Relaxed structures: GaAs0.6875P0.25Sb0.0625/MgS0.8125Se0.1875 on Ge(110)

Each layer is strained to the substrate's lattice, and an alloy is one quasirandom cell.

Bulk GaAs0.6875P0.25Sb0.0625, strained in its (110) plane (11 As, 16 Ga, 4 P and 1 Sb atoms), relaxed in r2SCAN+rVV10:
32
Lattice="7.9903 0 0 0 11.3 0 0 0 7.9377" pbc="T T T"
As 5.983 4.25 1.001
As 2.004 4.253 0.998
Ga 0.004 5.67 0.996
Ga 3.988 5.708 1.038
As 2.005 9.874 0.999
As 5.985 9.876 0.999
Ga 0.023 11.273 1
Ga 3.972 11.284 0.992
Ga 5.993 2.733 2.901
As 0.026 1.379 2.984
As 3.97 1.378 2.984
Ga 1.998 2.854 3.024
As 0.021 7.105 2.984
P 3.969 7.102 2.986
Ga 2.041 8.495 3.008
Ga 5.945 8.463 3.03
Ga 3.87 5.724 4.917
P 2.009 4.258 4.953
Sb 5.988 4.254 4.957
Ga 0.133 5.687 4.959
P 2.005 9.879 4.952
P 5.984 9.877 4.952
Ga -0.001 11.212 4.951
Ga 3.995 11.221 4.96
As 0.025 1.376 6.938
As 3.97 1.378 6.937
Ga 2.005 2.861 6.897
As 0.022 7.102 6.939
As 3.973 7.101 6.939
Ga 2 8.531 6.911
Ga 5.99 8.501 6.89
Ga 5.987 2.742 7.025

A superlattice of the two layers (22 As, 32 Ga, 32 Mg, 8 P, 26 S, 2 Sb and 6 Se atoms), relaxed in r2SCAN:
128
Lattice="7.9903 0 0 0 11.3 0 0 0 32.1674" pbc="T T T"
As 5.978 4.371 0.944
Ga 0.018 0.029 1.039
Ga 3.975 0.047 1.023
As 2.01 4.357 1.013
As 2.006 9.957 0.955
As 5.983 9.973 0.997
Ga 0.004 5.719 1.08
Ga 3.989 5.762 1.139
Ga 5.993 2.895 2.872
As 0.028 1.534 2.955
As 3.967 1.536 2.953
Ga 1.997 3.019 3.046
As 0.021 7.282 2.969
P 3.968 7.279 2.986
Ga 2.041 8.685 3.021
Ga 5.943 8.644 3.054
Ga 3.997 0.082 4.947
Ga 7.987 0.071 4.941
Ga 0.128 5.842 4.943
Ga 3.871 5.876 4.908
P 2.006 4.412 4.974
Sb 5.987 4.396 4.954
P 2.004 10.042 4.973
P 5.984 10.035 4.979
As 0.025 1.533 6.934
As 3.97 1.534 6.934
Ga 2.005 3.017 6.914
As 0.022 7.252 6.935
As 3.973 7.252 6.934
Ga 1.999 8.686 6.927
Ga 5.99 8.652 6.907
Ga 5.987 2.899 7.04
Ga 0.022 0.127 8.937
Ga 3.972 0.138 8.932
Ga 0.004 5.82 8.936
As 2.005 4.406 8.955
As 5.984 4.4 8.966
Ga 3.989 5.86 8.971
As 2.004 10.026 8.958
As 5.985 10.029 8.952
As 0.024 1.531 10.925
As 3.971 1.531 10.931
Ga 5.993 2.891 10.885
As 0.019 7.249 10.928
P 3.973 7.251 10.918
Ga 1.998 3.005 10.983
Ga 2.042 8.641 10.97
Ga 5.947 8.618 10.982
Ga 0 0.076 12.9
Ga 3.995 0.091 12.919
P 2.01 4.417 12.917
Ga 0.133 5.857 12.923
Ga 3.869 5.897 12.859
P 2.006 10.044 12.91
P 5.984 10.039 12.907
Sb 5.986 4.412 12.962
Ga 2.003 2.898 14.764
Ga 1.999 8.619 14.803
Ga 5.992 8.561 14.756
As 0.042 1.449 14.926
As 3.954 1.446 14.948
Ga 5.989 2.761 14.938
As 0.028 7.217 14.933
As 3.968 7.212 14.903
S 1.997 4.105 16.841
S 5.994 4.091 16.917
Mg 0.001 5.53 16.906
Mg 3.995 5.53 16.888
S 1.998 9.764 16.899
S 5.994 9.759 16.853
Mg 0.013 11.18 16.97
Mg 3.984 11.173 16.983
Mg 1.998 8.269 18.836
Mg 5.994 8.269 18.823
Mg 5.993 2.649 18.887
Mg 1.998 2.723 18.898
S 0.006 6.878 18.94
S 3.99 6.877 18.927
S 0.018 1.297 18.96
S 3.978 1.298 18.965
Se 1.998 9.716 20.937
Se 5.993 9.72 20.927
S 1.999 4.088 20.95
Se 5.993 4.09 20.973
Mg 0.059 5.566 20.994
Mg 3.937 5.569 20.988
Mg 0.003 11.269 20.996
Mg 3.993 11.269 20.999
Mg 1.998 2.717 22.994
S 0.009 6.899 23.042
S 3.987 6.897 23.042
Mg 5.993 8.295 23.04
S 0.016 1.282 23.05
S 3.98 1.283 23.051
Mg 5.993 2.654 23.062
Mg 1.998 8.306 23.052
S 1.998 4.089 25.015
S 5.992 4.096 25.014
Mg 0.003 5.486 25.035
Mg 3.992 5.488 25.04
S 1.998 9.741 25.012
S 5.993 9.741 25.011
Mg 0.008 11.15 25.039
Mg 3.987 11.149 25.037
S 0.017 1.276 27.034
S 3.979 1.276 27.03
Mg 5.992 2.644 26.957
Mg 1.998 2.71 27.03
S 0.008 6.889 27.036
S 3.987 6.887 27.048
Mg 1.998 8.296 26.965
Mg 5.992 8.285 26.975
Se 5.992 4.081 29.032
S 1.999 4.085 29.059
Mg 0.056 5.552 29.092
Mg 3.94 5.555 29.115
Se 1.996 9.727 29.053
Se 5.994 9.727 29.061
Mg 0 11.271 29.104
Mg 3.994 11.264 29.095
Mg 2 2.768 31.131
S 0.013 1.31 31.176
S 3.98 1.31 31.157
Mg 5.989 2.705 31.157
S 0.005 6.9 31.16
S 3.99 6.906 31.193
Mg 1.996 8.315 31.162
Mg 5.993 8.321 31.181
